Relaxed structures: P63/mmc TaS2(0001) on Pm-3n W(110)

11 cells of TaS2(0001) on 3 of W(110), with [5-4-10] along [1-11]; the film is strained by +4.5% and −2.0% in the plane and −0.7% along its normal. The learned potential PET-MAD placed the film on the substrate, for up to three pairs of terminations. DFT then relaxed up to 6 Å on each side of the interface, with the rest of the substrate held and the rest of the film rigid, and the same atoms of each slab alone.

The interface (44 S, 22 Ta and 96 W atoms), relaxed in r2SCAN+rVV10:
162
Lattice="5.037 7.1235 0 -10.0741 7.1235 0 0 0 38.4" pbc="T T F"
W -1.25 1.777 7.287
W -8.806 8.903 7.287
W -6.287 8.9 7.287
W -3.769 8.903 7.287
W -1.251 8.9 7.287
W 1.268 8.903 7.287
W -2.52 4.515 7.974
W 2.517 4.515 7.974
W -5.033 6.162 7.975
W 0.004 6.162 7.975
W -2.52 11.639 7.974
W -5.033 13.286 7.975
W -5.037 3.604 8.759
W 0 3.604 8.759
W -7.551 7.077 8.758
W -2.514 7.077 8.758
W 2.523 7.077 8.758
W -5.037 10.728 8.759
W 0 0.848 9.745
W -2.518 2.713 9.746
W -5.037 7.971 9.745
W 0 7.971 9.745
W -7.555 9.837 9.746
W -2.518 9.837 9.746
W -6.296 5.343 10.62
W -3.778 5.341 10.617
W -1.259 5.343 10.62
W 1.259 5.341 10.617
W 3.778 5.343 10.62
W -3.778 12.465 10.617
W 0 2.677 11.496
W -7.557 8.007 11.496
W -2.519 8.007 11.496
W 2.518 8.007 11.496
W -5.038 9.8 11.496
W -0.001 9.8 11.496
W 0 0 12.394
W -2.519 3.562 12.394
W 2.519 3.562 12.394
W -5.037 7.123 12.394
W 0 7.123 12.394
W -2.519 10.685 12.394
W -5.037 4.452 13.284
W 0 4.452 13.284
W -7.556 6.233 13.284
W -2.519 6.233 13.284
W 2.518 6.233 13.284
W -5.037 11.576 13.284
W -1.259 1.781 14.175
W 1.259 1.781 14.175
W -6.296 8.904 14.175
W -3.778 8.904 14.175
W -1.259 8.904 14.175
W 1.259 8.904 14.175
W -2.519 4.452 15.065
W 2.519 4.452 15.065
W -5.037 6.233 15.065
W 0 6.233 15.065
W -2.519 11.576 15.065
W -5.037 13.357 15.065
W -0.001 3.543 15.956
W -7.564 7.135 15.959
W -2.526 7.141 15.96
W 2.52 7.114 15.956
W -5.03 10.702 15.972
W -0.003 10.669 15.953
W -5.043 8.029 16.838
W -0.012 0.844 16.894
W -2.513 2.675 16.888
W 0.001 7.99 16.867
W -7.544 9.842 16.868
W -2.518 9.844 16.894
W -3.807 5.314 17.669
W -1.29 5.326 17.692
W 1.236 5.33 17.731
W -6.322 5.359 17.73
W 3.764 5.323 17.784
W -3.793 12.51 17.802
W 0.014 2.72 18.58
W 2.53 7.901 18.6
W -7.552 8.023 18.555
W -2.488 8.04 18.601
W -5.001 9.845 18.615
W 0.005 9.806 18.589
W -5.044 7.255 19.503
W -2.512 3.251 19.628
W 0.019 7.186 19.569
W -7.551 10.612 19.592
W 0.015 0.112 19.667
W -2.464 10.699 19.714
W -2.572 5.927 20.044
W -4.955 4.682 20.208
W -0.175 4.591 20.288
W 2.395 5.963 20.359
W -7.447 6.236 20.38
W -4.963 11.753 20.389
S -5.335 6.728 21.904
S -8.462 7.98 21.924
S -1.63 2.342 21.959
S 1.385 4.151 21.998
S 4.043 6.178 22.037
S 0.768 7.426 21.972
S -2.504 8.692 22.005
S -5.7 9.99 21.992
S -3.047 11.739 22.048
S -4.781 3.434 22.183
S -1.914 5.47 22.222
Ta -7.291 6.499 23.546
Ta -4.458 8.478 23.549
Ta -0.302 0.785 23.556
Ta -0.646 3.958 23.602
Ta -4.022 5.248 23.612
Ta 2.048 5.924 23.583
Ta -1.197 7.24 23.649
Ta 1.555 9.11 23.63
Ta -7.617 9.726 23.557
Ta -4.963 11.698 23.633
Ta -1.722 10.367 23.665
S -5.302 6.732 25.037
S -1.52 2.251 25.11
S 1.298 4.149 25.105
S -1.987 5.428 25.123
S 3.969 6.158 25.127
S 0.769 7.369 25.131
S -8.438 8.017 25.097
S -5.705 9.929 25.124
S -2.977 11.902 25.129
S -4.755 3.497 25.16
S -2.549 8.647 25.153
S 0.373 2.362 28.086
S -2.832 3.658 28.086
S -6.038 4.953 28.086
S -0.085 5.6 28.086
S -3.29 6.896 28.086
S 2.663 7.543 28.086
S -6.496 8.191 28.086
S -0.543 8.838 28.086
S -3.748 10.133 28.086
S -6.954 11.429 28.086
S -4.206 13.371 28.086
Ta -0.408 0.619 29.617
Ta -0.865 3.856 29.617
Ta -4.071 5.152 29.617
Ta 1.882 5.799 29.617
Ta -7.276 6.447 29.617
Ta -1.323 7.094 29.617
Ta -4.529 8.39 29.617
Ta 1.424 9.037 29.617
Ta -7.734 9.685 29.617
Ta -1.781 10.332 29.617
Ta -4.987 11.627 29.617
S 0.37 2.36 31.164
S -2.835 3.655 31.164
S -6.04 4.95 31.164
S -0.088 5.598 31.164
S -3.293 6.893 31.164
S 2.66 7.541 31.164
S -6.498 8.188 31.164
S -0.545 8.836 31.164
S -3.751 10.131 31.164
S -6.956 11.426 31.164
S -4.209 13.369 31.164

The strained slab of P63/mmc TaS2(0001) alone (44 S and 22 Ta atoms), relaxed in r2SCAN+rVV10:
66
Lattice="5.037 7.1235 0 -10.0741 7.1235 0 0 0 22.4" pbc="T T F"
S -1.574 2.222 6.625
S -4.78 3.518 6.625
S 1.174 4.166 6.625
S -2.031 5.46 6.625
S 3.921 6.108 6.625
S -5.238 6.755 6.625
S 0.715 7.404 6.626
S -8.442 8.051 6.624
S -2.49 8.699 6.625
S -5.695 9.994 6.626
S -2.948 11.937 6.625
Ta -0.345 0.739 8.169
Ta -0.804 3.975 8.169
Ta -4.008 5.272 8.169
Ta 1.944 5.918 8.169
Ta -7.215 6.567 8.169
Ta -1.264 7.213 8.169
Ta -4.468 8.507 8.169
Ta 1.486 9.158 8.169
Ta -7.673 9.803 8.169
Ta -1.72 10.452 8.169
Ta -4.925 11.748 8.169
S -1.575 2.223 9.707
S -4.78 3.519 9.706
S 1.173 4.167 9.706
S -2.032 5.461 9.706
S 3.92 6.109 9.706
S -5.238 6.756 9.707
S 0.715 7.404 9.706
S -8.443 8.052 9.707
S -2.49 8.7 9.707
S -5.695 9.995 9.706
S -2.948 11.937 9.706
S 0.33 2.395 12.675
S -2.876 3.69 12.675
S -6.081 4.985 12.675
S -0.128 5.633 12.675
S -3.333 6.928 12.675
S 2.62 7.576 12.675
S -6.539 8.223 12.675
S -0.586 8.871 12.675
S -3.791 10.166 12.675
S -6.997 11.461 12.675
S -4.249 13.404 12.675
Ta -0.451 0.651 14.207
Ta -0.909 3.889 14.207
Ta -4.114 5.184 14.207
Ta 1.839 5.832 14.207
Ta -7.319 6.479 14.207
Ta -1.366 7.127 14.207
Ta -4.572 8.422 14.207
Ta 1.381 9.07 14.207
Ta -7.777 9.717 14.207
Ta -1.824 10.365 14.207
Ta -5.03 11.66 14.207
S 0.327 2.393 15.754
S -2.878 3.688 15.754
S -6.083 4.983 15.754
S -0.131 5.63 15.754
S -3.336 6.926 15.754
S 2.617 7.573 15.754
S -6.541 8.221 15.754
S -0.588 8.868 15.754
S -3.794 10.164 15.754
S -6.999 11.459 15.754
S -4.252 13.402 15.754

The interface (44 S, 22 Ta and 96 W atoms), relaxed in r2SCAN+rVV10:
162
Lattice="5.037 7.1235 0 -10.0741 7.1235 0 0 0 38.4" pbc="T T F"
W -5.028 6.944 6.991
W 0.009 6.944 6.991
W -5.028 14.067 6.991
W -7.542 6.503 7.67
W -2.505 6.503 7.67
W 2.532 6.503 7.67
W -5.027 4.253 7.854
W 0.01 4.253 7.854
W -5.027 11.376 7.854
W -1.254 1.754 8.689
W -8.809 8.875 8.689
W -6.291 8.877 8.689
W -3.772 8.875 8.689
W -1.254 8.877 8.689
W 1.265 8.875 8.689
W -2.516 4.447 9.271
W 2.521 4.447 9.271
W -2.516 11.57 9.271
W -5.032 6.198 9.395
W 0.005 6.198 9.395
W -5.032 13.322 9.395
W -7.553 7.099 10.34
W -2.516 7.099 10.34
W 2.521 7.099 10.34
W 0.002 3.551 10.368
W -5.035 10.674 10.368
W 0.002 10.674 10.368
W -0.002 0.864 11.232
W -2.52 2.703 11.211
W -5.039 7.988 11.232
W -0.002 7.988 11.232
W -7.557 9.826 11.211
W -2.52 9.826 11.211
W -6.297 5.334 12.082
W -3.776 5.332 12.079
W -1.26 5.334 12.082
W 1.261 5.331 12.079
W -6.297 12.458 12.082
W -3.776 12.455 12.079
W 0 2.671 12.986
W -7.556 8.014 12.986
W -2.519 8.014 12.986
W 2.518 8.014 12.986
W -5.037 9.795 12.986
W 0 9.795 12.986
W 0 0 13.876
W -2.519 3.562 13.876
W 2.519 3.562 13.876
W -5.037 7.123 13.876
W 0 7.123 13.876
W -2.519 10.685 13.876
W -5.037 4.452 14.766
W 0 4.452 14.766
W -7.556 6.233 14.766
W -2.519 6.233 14.766
W 2.518 6.233 14.766
W -5.037 11.576 14.766
W -1.258 1.767 15.633
W 1.25 8.902 15.639
W -8.814 8.889 15.659
W -6.295 8.895 15.673
W -3.783 8.91 15.673
W -1.263 8.911 15.664
W -2.528 4.431 16.521
W 2.522 4.391 16.537
W -0.005 6.273 16.517
W -5.024 13.383 16.541
W -5.037 6.293 16.574
W -2.52 11.578 16.558
W 2.527 7.106 17.337
W -5.051 3.588 17.408
W 0.002 3.552 17.383
W -2.529 7.13 17.411
W -7.542 7.151 17.434
W -5.043 10.673 17.454
W -2.534 2.591 18.281
W -0.036 0.855 18.43
W -0.012 8.013 18.405
W -7.562 9.681 18.419
W -2.515 9.774 18.406
W -5.042 8.07 18.509
W 1.241 5.376 19.023
W -3.757 5.332 19.085
W -1.279 5.311 19.071
W -6.324 12.416 19.064
W -3.801 12.531 19.075
W -6.29 5.447 19.228
W -0.043 2.915 19.982
W -2.633 7.84 19.986
W 2.365 7.809 19.968
W 0.059 9.997 19.989
W -7.863 7.808 20.22
W -5.052 10.123 20.182
W -2.548 3.318 20.812
W -2.37 10.875 20.824
W 2.316 3.613 20.865
S -6.272 5.817 22.112
S -6.637 9.101 22.234
S -0.278 6.462 22.348
S -9.394 7.209 22.261
S -3.478 7.776 22.322
S -0.697 9.71 22.312
S -4.198 11.033 22.339
S 0.212 3.291 22.378
S 2.96 5.303 22.444
S 2.558 8.414 22.36
S -3.057 4.711 22.549
Ta -7.468 7.337 23.799
Ta -2.06 11.227 23.8
Ta -0.516 1.528 23.942
Ta -3.77 2.848 23.938
Ta 2.213 3.486 23.935
Ta -4.359 6.12 23.925
Ta -1.505 7.979 23.877
Ta -4.734 9.261 23.917
Ta -5.162 12.598 23.936
Ta -1.021 4.806 23.974
Ta 1.644 6.737 23.96
S -6.314 5.827 25.348
S 0.248 3.278 25.448
S -9.349 7.181 25.434
S -3.466 7.806 25.426
S 2.512 8.487 25.436
S -6.68 9.053 25.395
S -0.765 9.784 25.354
S -3.954 11.032 25.415
S -3.071 4.608 25.479
S 2.954 5.252 25.476
S -0.283 6.546 25.488
S -1.742 3.134 28.396
S -4.947 4.43 28.396
S 1.006 5.077 28.396
S -2.2 6.372 28.396
S 3.753 7.02 28.396
S -5.405 7.668 28.396
S 0.548 8.315 28.396
S -8.611 8.963 28.396
S -2.658 9.61 28.396
S -5.863 10.905 28.396
S -3.116 12.848 28.396
Ta -0.504 1.64 29.927
Ta -3.709 2.936 29.927
Ta 2.244 3.583 29.927
Ta -0.961 4.878 29.927
Ta -4.167 6.174 29.927
Ta 1.786 6.821 29.927
Ta -7.372 7.469 29.927
Ta -1.419 8.116 29.927
Ta -4.625 9.411 29.927
Ta -1.877 11.354 29.927
Ta -5.083 12.649 29.927
S -1.739 3.137 31.474
S -4.945 4.432 31.474
S 1.008 5.079 31.474
S -2.197 6.375 31.474
S 3.756 7.022 31.474
S -5.403 7.67 31.474
S 0.55 8.317 31.474
S -8.608 8.965 31.474
S -2.655 9.613 31.474
S -5.861 10.908 31.474
S -3.113 12.851 31.474
